Relaxed surfaces of TaNbO4 (I41)

Miller indices refer to the conventional cell with roughly a = 9.7 Å, c = 6.0 Å. A slab's termination, or an adsorbate's site, needn't be the most stable one. Unless it was free, the lattice is the bulk crystal's, which may come from another functional.

A (110) slab (8 Nb, 32 O and 8 Ta atoms), relaxed in r2SCAN:
48
Lattice="5.9855 0 0 2.9927 6.8467 0 0 0 28.2584" pbc="T T F"
O 2.927 1.73 7.555
O 6.013 1.706 7.559
Nb 4.457 1.598 8.621
O 4.508 3.714 8.718
O 7.45 6.428 8.738
Ta 1.458 1.859 8.813
O 7.452 3.842 8.775
O 4.509 6.609 8.786
Ta 5.838 5.151 9.105
Nb 3.112 5.149 9.257
O 2.996 1.714 10.158
O 5.977 1.747 10.205
O 6.051 5.144 10.95
O 2.968 5.101 11.087
Nb 3.15 1.682 12.193
O 4.633 0.167 12.317
O 1.433 0.357 12.293
Ta 5.869 1.733 12.33
O 1.506 3.084 12.314
O 4.453 3.252 12.323
Nb 4.663 5.231 12.548
Ta 7.35 5.047 12.555
O 2.942 5.095 13.941
O 6.027 5.179 14.078
O 3.034 1.667 14.181
O 5.935 1.751 14.317
Nb 1.67 1.616 15.711
Ta 4.357 1.8 15.704
O 7.445 3.595 15.935
O 4.499 3.763 15.945
Ta 2.877 5.114 15.929
O 7.626 6.68 15.941
O 4.426 6.489 15.965
Nb 6.143 5.165 16.065
O 5.961 1.746 17.171
O 3.059 1.703 17.309
O 2.985 5.099 18.053
O 5.989 5.133 18.1
Nb 6.104 1.697 19.001
Ta 2.845 1.695 19.153
Ta 4.451 4.988 19.445
O 1.516 0.237 19.472
O 4.458 0.418 19.52
O 4.459 3.005 19.483
O 1.515 3.133 19.54
Nb 7.45 5.249 19.637
O 3.02 5.14 20.699
O 5.92 5.117 20.703

A (100) slab (12 Nb, 48 O and 12 Ta atoms), relaxed in r2SCAN with the first 32 atoms held:
72
Lattice="5.9855 0 0 0 9.6827 0 0 0 29.1872" pbc="T T F"
O 4.408 3.873 11.891
O 1.502 8.677 11.884
O 1.616 3.783 12.042
O 4.443 8.618 12.054
O 0.119 1.314 12.298
O 5.939 6.143 12.291
O 2.912 1.465 12.388
O 2.998 6.313 12.35
Nb 4.642 2.507 13.239
Ta 1.345 7.309 13.254
Ta 1.345 2.373 13.457
Nb 4.642 7.176 13.473
O 2.912 8.217 14.324
O 2.998 3.37 14.361
O 5.939 3.54 14.42
O 0.119 8.369 14.414
O 4.443 1.064 14.657
O 1.616 5.899 14.67
O 1.502 1.005 14.828
O 4.408 5.809 14.821
Ta 2.842 4.74 15.729
Nb 3.146 9.566 15.691
Ta 5.834 0.102 15.824
Nb 0.153 4.958 15.862
O 4.495 3.836 16.725
O 1.415 8.715 16.732
O 1.45 3.777 16.896
O 4.608 8.625 16.883
O 2.947 1.301 17.133
O 3.112 6.155 17.139
O 0.005 1.472 17.192
O 5.904 6.307 17.229
O 2.881 2.153 7.432
O 3.099 7.016 7.417
O 0.04 2.055 7.465
O 5.881 6.936 7.5
Ta 4.457 2.464 8.405
Nb 1.512 7.309 8.393
Nb 1.475 2.672 8.825
Ta 4.454 7.529 8.834
O 5.789 3.771 9.188
O 0.137 8.575 9.274
O 2.781 8.565 9.346
O 3.194 3.718 9.374
O 4.515 1.189 9.783
O 1.522 6.014 9.772
O 1.419 1.24 9.96
O 4.466 6.089 9.969
Nb 0.182 4.807 10.856
Ta 5.769 9.662 10.907
Nb 3.143 0.088 10.988
Ta 2.821 4.92 10.974
Ta 4.293 2.467 18.127
Nb 1.663 7.343 18.134
Nb 1.659 2.379 18.282
Ta 4.305 7.264 18.258
O 5.909 3.503 19.198
O 3.048 3.754 19.219
O 5.973 8.333 19.222
O 3 8.616 19.217
O 4.758 1.17 19.593
O 1.229 5.992 19.623
O 4.639 6.165 19.921
O 1.302 1.359 20.01
Ta 2.935 5.211 20.349
Nb 3.028 0.386 20.378
Nb 5.965 4.73 20.59
Ta 0.013 9.596 20.59
O 1.572 9.158 21.536
O 4.385 4.429 21.569
O 1.548 4.55 21.646
O 4.467 9.477 21.681

A (101) slab (12 Nb, 48 O and 12 Ta atoms), relaxed in r2SCAN with the first 24 atoms held:
72
Lattice="7.4722 0 0 1.1986 7.3754 0 0 0 29.2598" pbc="T T F"
O 4.046 5.365 12.548
O 6.527 6.823 12.541
O 7.168 1.673 12.641
O 2.222 3.287 12.657
Ta 1.532 1.437 13.227
Nb 5.223 1.152 13.45
Nb 5.711 5.011 13.466
Nb 2.126 5.099 13.573
O 5.287 3.1 14.026
O 7.644 4.794 14.055
O 2.208 6.963 14.082
O 3.255 1.044 14.198
O 6.139 0.574 15.174
O 0.93 2.111 15.157
O 2.923 4.211 15.311
O 5.288 5.887 15.337
Ta 0.994 3.962 15.744
Ta 4.862 4.002 15.823
Ta 4.201 0.458 15.851
Nb 0.44 0.221 16.102
O 2.293 0.027 16.621
O 4.14 2.202 16.705
O 6.574 3.659 16.675
O 8.362 5.724 16.719
O 7.61 1.692 7.224
O 4.412 5.288 7.614
O 2.082 3.659 7.66
O 6.535 7.332 7.747
Nb 7.027 0.284 8.372
Nb 7.653 3.211 8.438
Ta 3.761 3.667 8.396
Nb 4.608 7.069 8.49
O 3.419 1.633 8.818
O 5.639 3.148 8.934
O 2.537 6.87 8.966
O 7.677 5.25 9.09
O 1.138 2.589 10.081
O 3.325 4.214 10.157
O 5.369 6.323 10.182
O 6.506 0.354 10.297
Ta 6.587 2.305 10.624
Ta 3.412 6.153 10.681
Ta 7.243 5.795 10.842
Nb 2.854 2.267 10.984
O 4.708 2.037 11.439
O 6.532 4.154 11.575
O 1.546 5.729 11.573
O 2.101 0.415 11.665
O 4.146 4.728 17.566
O 1.662 3.311 17.661
O 5.93 7 17.694
O 7.28 1.219 17.765
Ta 7.744 6.804 18.35
Nb 3.327 3.143 18.602
Nb 4.041 6.375 18.583
Nb 7.221 3.008 18.712
O 7.21 4.96 19.036
O 2.897 1.076 19.154
O 5.195 2.735 19.158
O 2.037 6.329 19.174
O 6.051 0.064 20.191
O 4.926 5.671 20.389
O 0.583 1.994 20.528
O 2.811 3.499 20.587
Ta 2.89 5.501 20.735
Ta 6.047 1.963 20.796
Ta 2.462 1.429 20.957
Nb 6.744 4.943 20.955
O 0.997 5.246 21.523
O 4.196 1.522 21.612
O 3.092 7.18 21.77
O 6.129 3.487 22.036
